Relaxed structures from a DFT study of these cases:
- Al on Zn's site with added H near the interface of amorphous Al2O3 on amorphous InGaZn4O7
- Al on Zn's site near the interface of amorphous Al2O3 on amorphous InGaZn4O7

They can include metastable forms and reference structures, such as a clean host or a free molecule. Learned potentials proposed many of the starting structures, and made any amorphous part.

A periodic cell (Al53Ga11HIn11O155Zn43, charge +2), relaxed in r2SCAN:
274
Lattice="11 0 0 0 11 0 0 0 25.5228" pbc="T T T"
O 2.186 0.329 0.001
Al 3.626 1.362 0.049
Zn 3.569 4.399 0.044
Zn 0.559 1.338 0.191
O 5.527 3.916 0.175
O 8.559 7.753 0.179
Al 10.686 4.585 0.352
Zn 2.255 6.962 0.365
Zn 10.519 7.907 0.418
Zn 5.095 8.645 0.381
Ga 6.648 0.506 0.515
O 7.004 9.734 0.587
In 7.557 5.821 0.661
O 3.213 8.841 0.789
Zn 8.62 2.323 1.405
O 2.994 5.6 1.445
O 6.02 7.203 1.438
O 3.948 1.891 1.709
O 10.424 1.569 1.828
O 6.873 1.377 2.123
O 7.765 3.998 2.066
O 10.851 4.475 2.15
O 0.878 7.601 2.083
In 7.746 8.458 2.128
In 5.71 3.205 2.265
Zn 4.463 6.525 2.374
Zn 1.36 5.7 2.583
O 8.724 6.623 2.604
Zn 2.359 8.889 2.614
Zn 10.681 10.905 2.777
Ga 3.046 0.958 3.041
O 9.533 9.365 2.983
O 1.661 10.682 3.034
Zn 0.338 2.778 3.165
O 4.881 4.884 3.319
Zn 10.47 7.66 3.486
In 8.958 4.814 3.637
O 3.793 7.907 3.624
O 6.95 9.587 3.67
Zn 6.309 0.624 3.843
O 2.155 2.415 3.845
O 4.393 10.99 3.829
O 5.468 2.518 4.395
Zn 5.248 8.976 4.424
O 1.957 5.441 4.456
In 3.461 3.837 4.642
Ga 8.646 10.006 4.631
O 10.21 3.362 4.725
O 10.284 0.165 4.803
Zn 5.746 5.761 4.821
O 0.944 8.377 4.818
O 9.967 6.315 5.072
Zn 2.617 7.278 5.069
Zn 1.066 10.328 5.074
O 7.568 5.01 5.268
O 7.66 0.445 5.361
O 6.362 7.387 5.569
Zn 4.274 0.543 5.698
In 0.396 4.809 5.763
Zn 9.402 1.58 5.894
Ga 8.137 6.845 5.9
O 8.908 8.656 5.879
O 4.645 4.68 6.103
O 2.411 0.221 6.18
In 6.437 3.258 6.183
O 5.022 9.755 6.209
In 10.79 7.933 6.549
O 1.839 3.553 6.711
O 3.252 7.679 6.847
Zn 1.448 1.656 6.887
Zn 6.602 10.822 6.888
O 5.357 1.481 7.06
O 8.186 2.475 7.148
Zn 5.292 8.11 7.186
O 0.596 6.145 7.446
Zn 2.827 9.585 7.378
O 10.696 1.463 7.598
O 0.818 9.37 7.56
O 8.715 6.822 7.732
Zn 4.677 5.144 7.983
O 6.245 4.055 8.23
Zn 2.339 6.776 8.262
Zn 9.692 2.873 8.518
O 5.601 6.792 8.542
O 6.727 9.734 8.463
Zn 10.991 10.775 8.545
Zn 4.202 1.176 8.585
Ga 1.988 3.802 8.562
Zn 6.972 2.349 8.779
Zn 7.305 5.617 8.845
Zn 10.262 5.731 8.927
O 3.837 10.29 8.917
In 8.257 8.488 8.982
O 2.587 2.129 9.054
O 3.157 5.054 9.206
O 0.399 3.977 9.436
O 8.816 4.48 9.357
O 9.452 10.066 9.632
O 2.504 7.591 9.949
O 5.637 1.473 9.969
O 8.567 2.039 10.062
Zn 5.686 10.277 10.089
O 1.087 10.805 10.189
O 10.535 7.067 10.312
O 7.546 7.121 10.394
Zn 5.528 7.34 10.388
In 2.835 9.559 10.64
Ga 8.547 0.339 10.737
In 1.881 1.546 10.924
Ga 8.465 3.68 11.087
Ga 1.169 7.187 11.117
Zn 3.527 5.144 11.246
O 4.774 8.91 11.278
Zn 10.695 9.75 11.286
Ga 5.45 2.536 11.416
O 6.668 3.919 11.385
Zn 0.384 4.433 11.353
O 7.104 10.529 11.429
O 3.412 0.374 11.729
Zn 9.001 6.947 11.671
O 9.595 4.933 11.887
O 5.001 6.196 11.945
O 1.218 8.771 12.043
O 9.814 0.316 12.07
O 0.646 2.654 12.139
O 3.944 3.362 12.079
O 1.75 5.693 12.127
O 9.396 8.626 12.645
Zn 6.508 5.329 12.761
O 8.448 2.584 12.925
Ga 10.121 1.812 13.046
Zn 4.796 7.879 12.984
Zn 7.767 9.648 13.006
Al 4.135 0.455 13.28
O 5.498 1.702 13.278
O 7.986 6.234 13.656
Zn 0.03 8.581 13.686
Zn 9.694 5.369 13.818
O 3.083 7.514 13.892
Al 4.268 3.236 13.969
Al 2.081 6.05 14.049
O 3.035 1.626 14.096
Zn 1.343 2.928 14.077
O 6.39 8.439 14.075
Ga 7.112 2.371 14.162
O 2.828 4.36 14.244
O 6.038 4.025 14.331
O 0.31 6.7 14.272
O 4.228 10.036 14.325
O 0.157 1.306 14.411
O 10.617 3.89 14.471
O 7.227 10.766 14.593
O 1.27 9.672 14.767
Al 7.617 7.423 14.942
Al 2.87 8.923 14.928
H 3.016 1.478 15.054
Al 5.819 9.841 15.259
Al 0.367 0.013 15.514
O 7.81 1.942 15.812
O 4.284 2.902 15.837
O 9.093 7.861 15.816
Al 8.144 0.224 16.016
Al 6.074 4.953 15.973
O 1.934 5.968 15.996
O 9.727 10.456 15.964
O 4.409 5.493 16.069
Al 0.313 6.73 16.092
Al 10.793 3.838 16.193
Al 2.998 4.312 16.183
O 6.742 6.557 16.159
O 1.495 3.22 16.269
O 5.31 0.185 16.554
O 3.224 8.431 16.563
O 10.226 5.489 16.708
O 6.446 8.994 16.693
O 7.509 4.287 16.88
O 1.017 0.521 16.979
O 0.401 8.242 17.043
Al 9.776 8.982 16.967
Al 4.809 1.789 17.104
O 9.854 2.914 17.282
Al 3.519 6.399 17.417
Al 7.971 2.627 17.526
Al 1.605 1.988 17.583
Al 8.668 5.421 17.616
O 7.734 0.079 17.748
Al 6.416 7.522 17.781
Al 1.996 8.673 17.835
O 3.286 1.564 17.982
O 3.098 4.634 17.959
Al 6.094 10.296 17.994
O 6.119 2.517 18.096
O 5.035 6.565 18.409
O 7.788 6.643 18.532
O 2.428 7.171 18.598
O 9.491 9.46 18.654
O 2.278 10.053 18.851
O 1.067 2.93 18.957
O 8.741 1.951 19.112
O 9.16 4.599 19.148
O 5.929 8.854 19.054
Al 10.182 3.088 19.16
O 5.147 0.229 19.324
Al 8.941 0.178 19.25
Al 3.371 0.372 19.293
Al 2.514 4.172 19.549
Al 5.736 3.125 19.708
O 6.452 4.72 20.041
O 3.951 3.09 20.135
O 1.12 5.304 20.06
Al 5.183 5.953 20.064
O 0.735 8.428 20.116
Al 10.004 8.531 20.06
O 10.686 0.289 20.246
Al 8.148 5.66 20.183
Al 2.014 6.968 20.323
Al 1.197 10.159 20.424
O 9.313 7.028 20.463
O 3.565 5.576 20.621
Al 5.03 8.656 20.572
O 7.773 10.8 20.561
O 2.456 0.441 20.804
Al 6.141 0.369 20.906
O 10.515 3.051 20.98
O 3.302 8.339 20.967
O 5.961 2.107 21.136
O 5.863 7.173 21.169
Al 0.547 4.402 21.439
O 5.286 10.003 21.65
Al 10.757 1.442 21.686
O 9.547 9.208 21.651
Al 4.32 2.63 21.863
O 2.162 3.797 22.035
O 8.363 5.575 22.037
O 1.825 6.651 22.135
Al 9.034 7.321 22.198
Al 8.419 10.487 22.237
O 0.957 10.085 22.355
O 9.244 1.131 22.53
Al 3.281 5.344 22.508
Al 2.363 0.332 22.593
Al 2.968 8.079 22.747
O 3.992 1.15 22.769
O 4.719 4.097 22.817
O 1.083 1.627 22.947
O 6.836 0.34 22.968
O 10.772 4.847 22.979
O 7.63 7.969 22.995
O 4.214 6.84 23.141
Al 5.977 7.234 23.078
O 10.436 7.512 23.291
O 7.553 3.393 23.4
Al 8.948 4.601 23.352
Al 10.625 9.329 23.381
Al 5.069 10.569 23.392
Al 7.904 1.674 23.548
O 3.258 9.857 23.492
Al 0.817 6.369 23.666
Al 1.655 3.275 23.773
O 8.966 9.958 23.908
Al 6.043 4.236 24.004
O 2.285 5.103 24.093
O 5.754 8.88 24.096
O 6.54 5.9 24.205
O 1.942 7.873 24.231
Al 7.703 8.896 24.562
O 3.041 2.745 24.746
Al 2.128 9.577 25.022
O 5.053 0.422 25.091
O 0.407 3.171 25.111
O 9.072 4.736 25.14
O 0.304 9.555 25.095
O 8.014 1.481 25.275
O 0.346 6.151 25.436

A periodic cell (Al53Ga11HIn11O155Zn43, charge +2), relaxed in r2SCAN:
274
Lattice="11 0 0 0 11 0 0 0 25.5228" pbc="T T T"
O 2.174 0.321 0.034
Zn 3.56 4.399 0.048
Al 3.611 1.356 0.075
Zn 0.545 1.325 0.213
O 5.521 3.91 0.178
O 8.547 7.743 0.186
Al 10.679 4.574 0.359
Zn 2.233 6.968 0.398
Zn 10.508 7.901 0.398
Zn 5.085 8.645 0.391
Ga 6.641 0.506 0.521
O 6.999 9.735 0.596
In 7.543 5.809 0.652
O 3.21 8.842 0.814
Zn 8.614 2.327 1.418
O 6.018 7.191 1.442
O 2.982 5.589 1.458
O 3.929 1.889 1.737
O 10.411 1.566 1.848
O 6.857 1.383 2.134
O 7.753 4.004 2.079
O 0.88 7.591 2.055
In 7.737 8.452 2.131
O 10.841 4.472 2.159
In 5.691 3.199 2.267
Zn 4.455 6.519 2.372
Zn 1.349 5.696 2.602
O 8.746 6.637 2.631
Zn 2.34 8.879 2.65
Zn 10.691 10.905 2.81
O 9.516 9.377 2.978
Ga 3.026 0.942 3.07
O 1.65 10.669 3.067
Zn 0.329 2.778 3.172
O 4.883 4.875 3.32
Zn 10.454 7.656 3.446
In 8.958 4.816 3.649
O 3.789 7.883 3.643
O 6.928 9.565 3.676
Zn 6.298 0.59 3.828
O 4.392 10.976 3.832
O 2.134 2.407 3.874
O 5.398 2.494 4.441
Zn 5.214 8.99 4.446
O 1.943 5.425 4.475
In 3.453 3.838 4.636
Ga 8.626 10.003 4.626
O 10.208 3.359 4.74
O 0.938 8.324 4.748
O 10.261 0.161 4.815
Zn 5.714 5.802 4.817
O 9.959 6.281 5.103
Zn 2.615 7.261 5.095
Zn 1.026 10.275 5.174
O 7.537 5.034 5.252
O 7.622 0.43 5.364
O 6.33 7.405 5.611
Zn 4.306 0.628 5.692
In 0.394 4.803 5.804
Zn 9.364 1.594 5.858
Ga 8.11 6.852 5.901
O 8.896 8.644 5.854
O 2.445 0.287 6.145
O 4.623 4.711 6.093
In 6.405 3.295 6.173
O 4.966 9.78 6.225
In 10.777 7.892 6.49
Zn 1.379 1.685 6.738
O 1.833 3.558 6.766
O 3.233 7.687 6.878
Zn 6.559 10.831 6.901
O 8.151 2.5 7.095
O 5.337 1.499 7.162
Zn 5.288 8.145 7.236
O 0.798 9.483 7.266
Zn 2.872 9.634 7.336
O 0.593 6.182 7.479
O 10.675 1.51 7.562
O 8.707 6.848 7.728
Zn 4.661 5.156 7.973
O 6.227 4.066 8.223
Zn 2.347 6.765 8.296
Zn 9.623 2.921 8.446
Zn 10.97 10.768 8.4
O 6.703 9.709 8.455
Ga 1.957 3.706 8.636
O 5.589 6.796 8.58
Zn 4.082 1.157 8.661
Zn 6.862 2.3 8.713
Zn 7.288 5.647 8.806
O 3.875 10.242 8.91
Zn 10.276 5.767 8.971
In 8.282 8.523 8.959
O 3.133 5.019 9.17
O 2.493 2.072 9.253
O 8.8 4.543 9.312
O 0.352 3.999 9.446
O 9.467 10.119 9.555
O 5.584 1.43 9.998
O 8.481 2.089 9.957
O 2.606 7.491 10.049
O 1.137 10.514 9.962
Zn 5.808 10.346 10.129
O 10.547 7.122 10.361
O 7.604 7.182 10.403
Zn 5.63 7.419 10.411
Ga 8.725 0.453 10.73
In 2.938 9.533 10.66
In 1.457 1.268 10.946
Ga 8.454 3.702 11.003
Zn 3.538 5.447 11.094
Ga 1.18 7.217 11.174
Zn 10.697 9.691 11.18
O 4.895 8.992 11.318
O 6.67 3.928 11.379
Zn 0.45 4.422 11.36
O 7.299 10.619 11.424
Ga 5.551 2.477 11.457
O 10.299 0.717 11.686
Zn 9.005 7.009 11.728
O 3.196 0.355 11.836
O 9.626 4.864 11.857
O 5.052 6.26 11.941
H 3.181 3.05 11.988
O 4.035 3.506 12.032
O 1.783 5.709 12.131
O 1.255 8.811 12.06
O 0.921 2.772 12.254
O 9.45 8.801 12.59
O 8.437 2.432 12.835
Zn 6.516 5.327 12.772
Zn 4.797 7.908 13.017
Zn 7.725 9.647 13.01
Ga 10.23 2.058 13.103
O 5.554 1.653 13.199
Al 4.014 0.505 13.362
O 8.049 6.285 13.573
Zn 0.064 8.629 13.669
Zn 9.722 5.309 13.774
O 3.072 7.513 13.889
Al 2.071 6.038 14.031
Ga 7.14 2.311 14.125
Al 4.32 3.236 14.15
O 6.422 8.422 14.086
O 3.259 1.786 14.215
Zn 1.55 2.647 14.236
O 0.234 6.689 14.164
O 0.205 1.149 14.313
O 6.072 4.022 14.281
O 2.904 4.398 14.274
O 4.224 10.008 14.336
O 10.489 3.681 14.389
O 7.223 10.762 14.595
O 1.277 9.613 14.858
Al 7.622 7.366 14.951
Al 2.887 8.89 14.967
Al 5.816 9.844 15.262
Al 0.366 10.978 15.545
O 7.822 1.93 15.796
O 9.128 7.814 15.803
O 1.778 5.958 15.911
Al 8.151 0.214 16.012
O 4.549 3.174 16.016
Al 5.94 4.844 16.031
Al 0.159 6.743 15.999
O 9.713 10.412 15.955
Al 10.74 3.783 16.118
O 4.355 5.67 16.057
O 1.482 3.253 16.237
Al 2.936 4.465 16.179
O 6.789 6.444 16.16
O 5.329 0.182 16.556
O 10.108 5.426 16.552
O 3.213 8.374 16.609
O 6.446 8.959 16.686
O 7.412 4.209 16.942
O 0.901 0.57 17.023
Al 9.752 8.961 16.983
Al 4.83 1.798 17.109
O 0.357 8.188 17.064
O 9.844 2.886 17.263
Al 1.608 2.01 17.549
Al 7.953 2.573 17.548
Al 3.571 6.499 17.466
Al 8.594 5.376 17.558
O 7.74 0.073 17.745
Al 6.442 7.498 17.787
O 3.281 1.555 17.934
O 3.068 4.723 17.943
Al 1.938 8.641 17.855
Al 6.096 10.283 17.997
O 6.141 2.414 18.173
O 5.075 6.553 18.447
O 7.816 6.634 18.523
O 2.443 7.187 18.645
O 9.473 9.449 18.666
O 2.231 10.057 18.822
O 1.086 2.958 18.927
O 8.761 1.941 19.123
Al 10.197 3.086 19.132
O 9.181 4.598 19.101
O 5.953 8.84 19.059
O 5.109 0.181 19.326
Al 8.944 0.172 19.264
Al 3.341 0.363 19.259
Al 2.513 4.197 19.52
Al 5.744 3.116 19.731
O 3.945 3.109 20.107
O 6.474 4.709 20.055
O 1.131 5.305 20.084
Al 5.205 5.941 20.104
O 0.73 8.425 20.118
Al 9.998 8.525 20.069
Al 8.186 5.642 20.164
O 10.673 0.275 20.254
Al 2.02 6.97 20.354
Al 1.185 10.158 20.419
O 9.319 7.019 20.471
O 3.576 5.582 20.64
Al 5.033 8.657 20.577
O 7.755 10.807 20.566
O 2.448 0.436 20.788
Al 6.112 0.363 20.895
O 10.532 3.039 20.959
O 3.303 8.346 20.987
O 5.918 2.091 21.154
O 5.865 7.178 21.191
Al 0.567 4.374 21.444
Al 10.745 1.436 21.686
O 9.533 9.203 21.656
O 5.288 9.997 21.665
Al 4.259 2.638 21.856
O 2.189 3.767 22.048
O 8.381 5.554 22.032
O 1.831 6.649 22.155
Al 9.03 7.305 22.205
Al 8.402 10.486 22.243
O 0.954 10.075 22.349
O 9.234 1.13 22.534
Al 3.287 5.341 22.523
Al 2.353 0.322 22.585
O 3.968 1.148 22.769
O 4.714 4.092 22.817
Al 2.971 8.079 22.769
O 1.071 1.617 22.948
O 6.83 0.333 22.997
O 10.787 4.817 22.984
O 7.632 7.951 23.013
Al 5.974 7.232 23.092
O 4.213 6.837 23.161
O 10.438 7.502 23.292
O 7.551 3.384 23.404
Al 8.954 4.583 23.353
Al 10.619 9.324 23.376
Al 5.061 10.576 23.401
O 3.25 9.857 23.509
Al 7.899 1.666 23.562
Al 0.821 6.358 23.676
Al 1.648 3.262 23.788
O 8.961 9.952 23.911
Al 6.038 4.221 24.001
O 2.281 5.09 24.099
O 5.752 8.877 24.107
O 6.536 5.885 24.205
O 1.943 7.866 24.252
Al 7.696 8.894 24.569
O 3.033 2.736 24.764
Al 2.123 9.573 25.041
O 5.041 0.425 25.105
O 0.4 3.156 25.126
O 9.066 4.723 25.143
O 0.297 9.552 25.089
O 8.01 1.483 25.291
O 0.334 6.137 25.435

A periodic cell (Al53Ga11HIn11O155Zn43, charge +2), relaxed in r2SCAN:
274
Lattice="11 0 0 0 11 0 0 0 25.5228" pbc="T T T"
O 2.179 0.32 0.011
Al 3.62 1.352 0.042
Zn 3.56 4.395 0.04
Zn 0.559 1.338 0.191
O 5.515 3.906 0.172
O 8.565 7.758 0.185
Al 10.691 4.587 0.368
Zn 2.273 6.956 0.367
Zn 10.526 7.906 0.427
Zn 5.1 8.639 0.385
Ga 6.655 0.508 0.492
O 7.007 9.736 0.588
In 7.562 5.83 0.658
O 3.218 8.839 0.79
Zn 8.613 2.334 1.399
O 3.007 5.598 1.456
O 6.022 7.204 1.461
O 3.95 1.879 1.702
O 10.424 1.59 1.831
O 6.871 1.382 2.1
O 7.75 4.009 2.071
O 0.889 7.608 2.115
In 7.759 8.47 2.127
In 5.685 3.206 2.24
O 10.857 4.488 2.171
Zn 4.471 6.511 2.401
Zn 1.377 5.712 2.598
O 8.727 6.639 2.606
Zn 2.382 8.905 2.609
Zn 10.701 10.918 2.749
Ga 3.057 0.97 3.049
O 9.545 9.391 2.968
O 1.668 10.691 3.035
Zn 0.344 2.781 3.179
O 4.859 4.87 3.375
Zn 10.483 7.695 3.512
In 8.969 4.832 3.626
O 3.802 7.911 3.633
O 6.97 9.61 3.674
Zn 6.285 0.573 3.78
O 2.166 2.43 3.841
O 4.372 10.956 3.834
O 5.427 2.451 4.314
Zn 5.279 8.94 4.423
O 1.977 5.475 4.482
Ga 8.676 10.072 4.608
O 10.211 3.38 4.74
In 3.435 3.843 4.721
O 10.302 0.208 4.783
Zn 5.786 5.722 4.837
O 0.933 8.415 4.869
O 9.946 6.344 5.073
Zn 2.608 7.334 5.083
Zn 1.081 10.377 5.062
O 7.684 0.528 5.342
O 7.585 4.965 5.271
O 6.373 7.361 5.566
Zn 4.291 0.49 5.72
In 0.386 4.852 5.764
O 8.912 8.709 5.837
Zn 9.457 1.644 5.897
Ga 8.161 6.899 5.894
In 6.515 3.104 5.971
O 2.425 0.219 6.204
O 4.815 4.509 6.168
O 5.135 9.769 6.185
O 1.869 3.589 6.644
In 10.764 7.998 6.596
O 3.28 7.727 6.854
Zn 6.695 10.792 6.88
Zn 1.506 1.661 6.998
O 5.437 1.488 7.061
O 8.147 2.573 7.157
Zn 5.336 8.171 7.223
O 0.585 6.19 7.435
Zn 2.754 9.591 7.442
O 10.68 1.523 7.58
O 0.773 9.429 7.637
O 8.752 6.928 7.732
Zn 4.688 5.184 7.944
Zn 2.32 6.829 8.255
Ga 2 3.837 8.511
O 5.654 6.78 8.503
O 6.788 9.699 8.458
Zn 4.216 1.162 8.562
Zn 9.713 2.916 8.556
Zn 0.047 10.887 8.646
Zn 6.957 2.218 8.694
O 6.099 4.056 8.77
Zn 7.39 5.779 8.843
O 2.556 2.111 8.875
Zn 10.285 5.75 8.949
O 3.853 10.281 8.903
O 3.131 5.134 9.105
In 8.383 8.571 9.115
O 8.783 4.525 9.322
O 0.407 4.01 9.398
O 9.517 10.189 9.718
H 6.057 4.126 9.753
O 5.66 1.384 9.941
O 2.443 7.676 9.928
O 8.54 2.075 10.042
Zn 5.717 10.254 10.097
O 10.478 7.13 10.291
O 1.175 10.987 10.262
O 7.55 7.165 10.415
Zn 5.53 7.328 10.37
In 2.851 9.616 10.676
Ga 8.555 0.418 10.833
In 2.133 1.718 10.972
Ga 8.404 3.693 11.079
Ga 1.115 7.259 11.102
Zn 3.478 5.129 11.184
O 4.785 8.874 11.25
Ga 5.356 2.431 11.407
O 6.566 3.876 11.367
Zn 0.395 4.41 11.357
Zn 10.792 10.004 11.413
O 7.133 10.505 11.428
O 3.688 3.201 11.508
Zn 8.993 6.975 11.729
O 3.505 0.336 11.804
O 9.586 4.933 11.825
O 4.959 6.159 11.895
O 1.208 8.834 12.045
O 1.727 5.731 12.07
O 9.786 0.456 12.178
O 0.719 2.684 12.164
O 9.389 8.672 12.65
Zn 6.443 5.317 12.775
O 8.425 2.66 12.887
Zn 4.761 7.858 12.967
Zn 7.748 9.627 13.028
Ga 10.17 1.998 13.136
O 5.49 1.786 13.264
Al 4.062 0.495 13.427
O 7.979 6.203 13.611
Zn 0.012 8.599 13.685
Zn 9.685 5.296 13.77
O 3.044 7.496 13.868
Al 2.046 6.019 13.988
Ga 7.122 2.446 14.14
Zn 1.517 2.715 14.138
O 6.363 8.365 14.092
O 3.182 1.734 14.22
Al 4.302 3.138 14.244
O 2.935 4.365 14.203
O 0.222 6.675 14.155
O 6.019 4.06 14.328
O 0.202 1.233 14.403
O 10.553 3.735 14.381
O 4.212 9.985 14.359
O 7.187 10.713 14.592
O 1.258 9.614 14.833
Al 7.599 7.342 14.945
Al 2.862 8.87 14.95
Al 5.802 9.785 15.266
Al 0.365 10.984 15.549
O 7.807 1.923 15.767
O 9.109 7.795 15.796
O 1.767 5.906 15.868
O 9.704 10.404 15.934
Al 8.135 0.203 15.976
Al 5.943 4.871 16.05
Al 0.16 6.718 15.986
O 4.503 3.123 16.05
Al 10.764 3.779 16.115
O 4.343 5.646 16.06
O 1.498 3.233 16.238
Al 2.922 4.447 16.178
O 6.781 6.452 16.193
O 5.316 0.159 16.564
O 10.117 5.416 16.574
O 3.195 8.346 16.591
O 6.454 8.947 16.701
O 7.413 4.199 16.937
O 0.353 8.17 17.045
Al 9.747 8.95 16.959
O 0.893 0.524 17.056
Al 4.822 1.762 17.144
O 9.843 2.878 17.246
Al 1.602 1.983 17.54
Al 7.958 2.553 17.534
Al 3.574 6.487 17.472
Al 8.6 5.364 17.564
O 7.743 0.082 17.724
Al 6.452 7.492 17.801
Al 1.93 8.629 17.841
O 3.06 4.722 17.943
O 3.27 1.534 17.956
Al 6.106 10.274 17.993
O 6.145 2.406 18.175
O 5.075 6.55 18.454
O 7.817 6.617 18.539
O 2.437 7.177 18.639
O 9.471 9.436 18.649
O 2.242 10.026 18.831
O 1.085 2.945 18.918
O 8.771 1.931 19.113
Al 10.201 3.077 19.121
O 9.181 4.583 19.106
O 5.966 8.836 19.068
Al 8.95 0.162 19.244
O 5.112 0.177 19.322
Al 3.341 0.337 19.265
Al 2.506 4.181 19.51
Al 5.747 3.112 19.731
O 3.948 3.11 20.109
O 6.475 4.702 20.062
O 1.133 5.296 20.081
Al 5.207 5.934 20.11
O 0.727 8.412 20.121
Al 9.995 8.513 20.056
Al 8.191 5.631 20.167
O 10.677 0.261 20.251
Al 2.02 6.961 20.348
Al 1.185 10.143 20.418
O 9.332 7.003 20.47
O 3.577 5.582 20.643
Al 5.038 8.649 20.576
O 7.761 10.803 20.551
O 2.445 0.423 20.79
Al 6.119 0.359 20.885
O 10.537 3.035 20.954
O 3.307 8.34 20.982
O 5.92 2.086 21.154
O 5.867 7.173 21.197
Al 0.566 4.372 21.441
O 9.53 9.191 21.646
Al 10.749 1.431 21.674
O 5.29 9.995 21.658
Al 4.264 2.637 21.855
O 8.383 5.553 22.038
O 2.188 3.769 22.051
O 1.831 6.646 22.152
Al 9.035 7.304 22.199
Al 8.411 10.484 22.227
O 0.953 10.069 22.356
O 9.236 1.129 22.517
Al 3.288 5.342 22.519
Al 2.352 0.321 22.584
O 3.965 1.149 22.77
O 4.719 4.092 22.818
Al 2.974 8.077 22.759
O 1.068 1.616 22.948
O 6.837 0.329 22.985
O 10.793 4.815 22.987
O 7.638 7.945 23.015
Al 5.978 7.231 23.093
O 4.215 6.837 23.166
O 10.438 7.498 23.295
O 7.556 3.389 23.407
Al 8.962 4.586 23.358
Al 10.62 9.318 23.38
Al 5.067 10.571 23.389
Al 7.903 1.668 23.541
O 3.256 9.853 23.499
Al 0.821 6.361 23.674
Al 1.645 3.268 23.78
O 8.968 9.955 23.901
Al 6.043 4.226 24.001
O 2.284 5.098 24.102
O 5.759 8.876 24.102
O 6.538 5.89 24.22
O 1.942 7.869 24.242
Al 7.707 8.895 24.56
O 3.029 2.739 24.754
Al 2.126 9.573 25.023
O 5.052 0.421 25.086
O 0.407 3.171 25.127
O 9.08 4.735 25.148
O 0.3 9.547 25.099
O 8.031 1.48 25.269
O 0.354 6.152 25.451
